Relaxed point defects in Sc4CoPt3 (Pmmm)

Each is one defect in a periodic cell, named by the atoms that it adds and removes. Nearby atoms may have rearranged, and its site needn't be the most stable one. Unless it was free, the lattice is the bulk crystal's, which may come from another functional.

One Pt vacancy (Co12Pt35Sc48), relaxed in r2SCAN:
95
Lattice="3.3162 -9.1297 0 9.9487 0 0 19.8974 4.5649 18.2435" pbc="T T T"
Sc 6.629 -9.127 0.006
Sc 13.265 -9.128 0.004
Co 4.974 -6.846 0.007
Co 8.273 -6.848 0.023
Co 11.624 -6.843 0.022
Sc 3.319 -4.566 0.006
Sc 6.632 -4.564 0.005
Sc 9.947 -4.563 0.01
Co 1.651 -2.277 0.007
Co 4.981 -2.285 0.007
Co 8.291 -2.281 0.003
Sc 6.635 0.001 0.01
Sc 9.948 -6.846 2.225
Sc 6.63 -2.277 2.229
Sc 9.95 -2.286 2.228
Sc 13.265 -2.282 2.226
Sc 6.603 -6.845 2.256
Sc 13.293 -6.849 2.256
Pt 8.284 -4.563 2.279
Pt 11.613 -4.57 2.273
Pt 4.977 -4.549 2.27
Pt 4.968 0.006 2.274
Pt 8.297 -0.002 2.28
Pt 11.603 -0.013 2.271
Pt 8.292 -6.845 4.561
Pt 11.605 -6.85 4.56
Sc 9.952 -4.557 4.56
Sc 13.297 -4.611 4.561
Sc 16.554 -4.599 4.561
Pt 8.291 -2.282 4.561
Pt 11.632 -2.311 4.561
Pt 14.898 -2.253 4.561
Sc 6.629 -0.007 4.561
Sc 9.976 0.034 4.561
Sc 13.233 0.046 4.56
Pt 11.613 -4.571 6.848
Pt 18.233 -4.563 6.841
Pt 8.298 -0.002 6.842
Pt 14.917 0.005 6.848
Sc 13.294 -6.85 6.866
Sc 16.553 -6.846 6.866
Sc 19.898 -6.848 6.896
Pt 14.927 -4.551 6.851
Sc 9.951 -2.288 6.893
Sc 13.265 -2.283 6.896
Sc 16.579 -2.279 6.893
Pt 11.605 -0.016 6.852
Co 18.222 -6.851 9.099
Co 21.573 -6.847 9.098
Sc 13.268 -4.567 9.115
Sc 16.581 -4.567 9.117
Sc 19.895 -4.566 9.111
Co 11.6 -2.28 9.115
Co 14.93 -2.288 9.115
Co 18.239 -2.284 9.119
Sc 13.262 0.001 9.116
Sc 16.583 -0.002 9.112
Sc 19.898 -0.001 9.117
Co 11.607 2.281 9.115
Sc 16.584 -2.286 11.344
Sc 19.895 -2.281 11.343
Sc 23.212 -2.283 11.341
Sc 13.265 2.28 11.341
Sc 16.58 2.281 11.333
Sc 19.899 2.283 11.341
Pt 18.243 -4.57 11.394
Pt 21.551 -4.559 11.382
Pt 24.872 -4.565 11.399
Pt 14.926 -0.009 11.385
Pt 18.238 0.001 11.391
Pt 21.553 -0.002 11.399
Sc 19.897 -4.565 13.683
Sc 23.211 -4.563 13.681
Sc 26.533 -4.566 13.685
Pt 18.243 -2.285 13.692
Pt 21.552 -2.278 13.689
Pt 24.872 -2.284 13.683
Sc 16.582 -0.002 13.68
Sc 19.896 0.002 13.685
Sc 23.214 0 13.683
Pt 18.236 2.285 13.673
Pt 21.555 2.284 13.682
Pt 24.875 2.278 13.676
Pt 21.552 -4.56 15.971
Pt 24.871 -4.565 15.966
Pt 28.193 -4.571 15.983
Sc 19.899 -2.281 16.032
Sc 23.214 -2.28 16.024
Sc 26.529 -2.283 16.025
Pt 21.552 0.009 15.98
Pt 24.874 0.002 15.966
Pt 28.189 -0.001 15.974
Sc 19.894 2.286 16.021
Sc 23.215 2.283 16.024
Sc 26.532 2.281 16.022
